Relaxed structures: Pm-3m YbPd(110) on R-3c AlF3(10-14)

2 cells of YbPd(110) on 1 of AlF3(10-14), with [1-10] along [1-210]; the film is strained by +2.1% and +0.0% in the plane and −1.1% along its normal. The learned potential PET-MAD placed the film on the substrate, for up to three pairs of terminations. DFT then relaxed up to 6 Å on each side of the interface, with the rest of the substrate held and the rest of the film rigid, and the same atoms of each slab alone.

The interface (16 Al, 48 F, 10 Pd and 10 Yb atoms), relaxed in r2SCAN+rVV10:
84
Lattice="4.7951 0 0 0 6.9255 0 0 0 44.8" pbc="T T F"
F 3.118 4.708 6.73
F 1.64 1.26 6.751
Al 2.352 1.037 8.22
Al 2.439 4.495 8.215
F 2.897 2.756 8.319
F 1.907 6.22 8.318
F 3.873 0.62 9.078
F 0.923 4.078 9.078
F 1.403 1.332 9.688
F 3.395 4.795 9.678
Al 4.773 0.869 10.645
Al 0.021 4.331 10.643
F 4.292 2.608 10.666
F 0.5 6.071 10.666
F 3.322 0.449 11.611
F 1.47 3.911 11.612
F 0.932 1.129 12.162
F 3.861 4.591 12.16
Al 2.398 0.713 13.139
F 2.882 2.445 13.139
Al 2.398 4.176 13.139
F 1.913 5.907 13.139
F 3.839 0.306 14.134
F 0.957 3.769 14.134
F 1.441 0.977 14.638
F 3.354 4.44 14.638
Al 0 0.571 15.634
F 4.311 2.302 15.634
Al 0 4.033 15.634
F 0.484 5.765 15.634
F 3.354 0.164 16.629
F 1.441 3.627 16.629
F 0.957 0.835 17.133
F 3.839 4.298 17.133
Al 2.398 0.428 18.128
F 2.882 2.159 18.128
Al 2.398 3.891 18.128
F 1.913 5.622 18.128
F 3.839 0.021 19.123
F 0.957 3.484 19.123
F 1.441 0.692 19.627
F 3.354 4.155 19.627
Al 0 0.285 20.622
F 4.311 2.017 20.622
Al 0 3.748 20.622
F 0.484 5.479 20.622
F 1.462 3.345 21.597
F 3.333 6.808 21.598
F 0.952 0.548 22.131
F 3.843 4.012 22.132
Al 2.396 0.132 23.121
F 2.89 1.864 23.14
Al 2.399 3.595 23.12
F 1.908 5.327 23.14
F 0.898 3.15 24.015
F 3.896 6.613 24.017
F 1.41 0.416 24.65
F 3.383 3.878 24.649
F 4.184 1.653 25.564
Al 0.059 3.35 25.618
F 0.611 5.115 25.565
Al 4.736 6.812 25.621
F 1.713 2.908 26.255
F 3.082 6.37 26.255
Yb 2.557 1.374 27.674
Yb 2.245 4.835 27.677
Pd 4.578 3.328 28.291
Pd 0.233 6.796 28.289
Pd 2.369 3.251 30.339
Pd 2.399 6.716 30.345
Yb 0.013 1.546 30.496
Yb 4.752 5.01 30.492
Yb 2.383 1.539 32.888
Pd 4.781 3.271 32.888
Yb 2.383 5.002 32.888
Pd 4.781 6.733 32.888
Yb 4.776 1.54 35.329
Yb 4.776 5.002 35.329
Pd 2.376 3.271 35.533
Pd 2.376 6.734 35.533
Pd 4.767 3.272 37.587
Pd 4.767 6.734 37.587
Yb 2.376 1.54 38.039
Yb 2.376 5.003 38.039

The strained slab of Pm-3m YbPd(110) alone (10 Pd and 10 Yb atoms), relaxed in r2SCAN+rVV10:
20
Lattice="4.7951 0 0 0 6.9255 0 0 0 24" pbc="T T F"
Yb 2.365 1.544 6.97
Yb 2.365 5.007 6.97
Pd 4.761 3.275 7.319
Pd 4.761 6.738 7.319
Pd 2.366 3.275 9.43
Pd 2.366 6.738 9.43
Yb 4.764 1.544 9.579
Yb 4.764 5.007 9.579
Yb 2.369 1.544 12.001
Pd 4.767 3.275 12.001
Yb 2.369 5.007 12.001
Pd 4.767 6.738 12.001
Yb 4.762 1.544 14.441
Yb 4.762 5.007 14.441
Pd 2.362 3.276 14.645
Pd 2.362 6.739 14.645
Pd 4.753 3.276 16.699
Pd 4.753 6.739 16.699
Yb 2.362 1.545 17.151
Yb 2.362 5.008 17.151

The interface (16 Al, 48 F, 10 Pd and 10 Yb atoms), relaxed in r2SCAN+rVV10:
84
Lattice="4.7951 0 0 0 6.9255 0 0 0 44.8" pbc="T T F"
F 1.793 1.227 6.63
F 2.833 4.646 6.566
Al 2.395 4.486 8.137
Al 2.382 1.037 8.151
F 2.906 2.761 8.27
F 1.914 6.227 8.273
F 3.902 0.613 9.002
F 0.894 4.066 9.001
F 1.41 1.341 9.609
F 3.388 4.793 9.585
Al 4.784 0.867 10.571
F 4.294 2.601 10.602
Al 0.008 4.33 10.564
F 0.505 6.068 10.588
F 3.328 0.432 11.534
F 1.461 3.917 11.542
F 0.937 1.127 12.084
F 3.844 4.591 12.073
Al 2.398 0.713 13.062
F 2.882 2.445 13.062
Al 2.398 4.176 13.062
F 1.913 5.907 13.062
F 3.839 0.306 14.057
F 0.957 3.769 14.057
F 1.441 0.977 14.562
F 3.354 4.44 14.562
Al 0 0.571 15.557
F 4.311 2.302 15.557
Al 0 4.033 15.557
F 0.484 5.765 15.557
F 3.354 0.164 16.552
F 1.441 3.627 16.552
F 0.957 0.835 17.056
F 3.839 4.298 17.056
Al 2.398 0.428 18.051
F 2.882 2.159 18.051
Al 2.398 3.891 18.051
F 1.913 5.622 18.051
F 3.839 0.021 19.046
F 0.957 3.484 19.046
F 1.441 0.692 19.55
F 3.354 4.155 19.55
Al 0 0.285 20.546
F 4.311 2.017 20.546
Al 0 3.748 20.546
F 0.484 5.479 20.546
F 1.444 3.353 21.556
F 3.508 6.833 21.751
F 1.111 0.613 21.893
F 3.83 4.009 22.056
F 1.915 5.379 23.035
Al 2.34 0.199 23.111
Al 2.386 3.648 23.071
F 2.879 1.919 23.173
F 0.905 3.291 24.029
F 0.982 0.518 24.223
F 3.436 6.724 24.514
F 3.358 3.989 24.596
F 0.55 5.324 25.515
Al 0.012 3.583 25.593
Al 4.793 0.152 25.69
F 4.267 1.882 25.69
F 1.617 3.267 26.355
F 1.653 0.391 26.452
Yb 1.882 5.308 27.712
Yb 2.013 1.871 28.091
Pd 4.239 3.763 28.342
Pd 4.216 6.874 28.334
Pd 2.002 0.08 30.517
Pd 2 3.634 30.518
Yb 4.407 1.857 30.592
Yb 4.4 5.317 30.634
Pd 4.392 0.125 33.026
Yb 1.995 1.856 33.026
Pd 4.392 3.588 33.026
Yb 1.995 5.319 33.026
Yb 4.388 1.856 35.468
Yb 4.388 5.319 35.468
Pd 1.987 0.126 35.671
Pd 1.987 3.588 35.671
Pd 4.378 0.126 37.725
Pd 4.378 3.588 37.725
Yb 1.987 1.857 38.178
Yb 1.987 5.32 38.178

The interface (16 Al, 48 F, 10 Pd and 10 Yb atoms), relaxed in r2SCAN+rVV10:
84
Lattice="4.7951 0 0 0 6.9255 0 0 0 44.8" pbc="T T F"
F 2.071 1.108 6.525
F 3.202 4.782 6.762
Al 2.38 1 8.135
Al 2.411 4.502 8.192
F 2.834 2.754 8.255
F 1.82 6.205 8.276
F 3.875 0.606 9.03
F 0.88 4.073 9.029
F 1.381 1.327 9.582
F 3.361 4.785 9.662
Al 4.777 0.862 10.595
F 4.283 2.594 10.614
Al 0.012 4.321 10.605
F 0.49 6.06 10.627
F 3.314 0.455 11.562
F 1.481 3.909 11.564
F 0.957 1.135 12.093
F 3.853 4.587 12.118
Al 2.398 0.713 13.098
F 2.882 2.445 13.098
Al 2.398 4.176 13.098
F 1.913 5.907 13.098
F 3.839 0.306 14.093
F 0.957 3.769 14.093
F 1.441 0.977 14.598
F 3.354 4.44 14.598
Al 0 0.571 15.593
F 4.311 2.302 15.593
Al 0 4.033 15.593
F 0.484 5.765 15.593
F 3.354 0.164 16.588
F 1.441 3.627 16.588
F 0.957 0.835 17.092
F 3.839 4.298 17.092
Al 2.398 0.428 18.087
F 2.882 2.159 18.087
Al 2.398 3.891 18.087
F 1.913 5.622 18.087
F 3.839 0.021 19.082
F 0.957 3.484 19.082
F 1.441 0.692 19.586
F 3.354 4.155 19.586
Al 0 0.285 20.581
F 4.311 2.017 20.581
Al 0 3.748 20.581
F 0.484 5.479 20.581
F 1.443 3.351 21.592
F 3.508 6.833 21.788
F 1.112 0.613 21.928
F 3.829 4.009 22.091
Al 2.339 0.199 23.147
Al 2.386 3.648 23.107
F 1.914 5.379 23.071
F 2.878 1.919 23.21
F 0.904 3.292 24.065
F 0.98 0.519 24.257
F 3.357 3.988 24.632
F 3.435 6.726 24.55
Al 0.011 3.583 25.629
F 0.549 5.324 25.552
Al 4.792 0.153 25.726
F 4.268 1.883 25.723
F 1.617 3.269 26.392
F 1.651 0.392 26.488
Yb 1.879 5.31 27.75
Yb 2.006 1.872 28.13
Pd 4.235 3.764 28.379
Pd 4.212 6.878 28.371
Pd 1.997 0.083 30.555
Yb 4.401 1.859 30.63
Pd 1.995 3.637 30.556
Yb 4.395 5.32 30.67
Pd 4.387 0.128 33.064
Yb 1.99 1.859 33.064
Pd 4.387 3.591 33.064
Yb 1.99 5.322 33.064
Yb 4.382 1.859 35.505
Yb 4.382 5.322 35.505
Pd 1.982 0.129 35.709
Pd 1.982 3.591 35.709
Pd 4.373 0.129 37.763
Pd 4.373 3.591 37.763
Yb 1.982 1.86 38.215
Yb 1.982 5.323 38.215
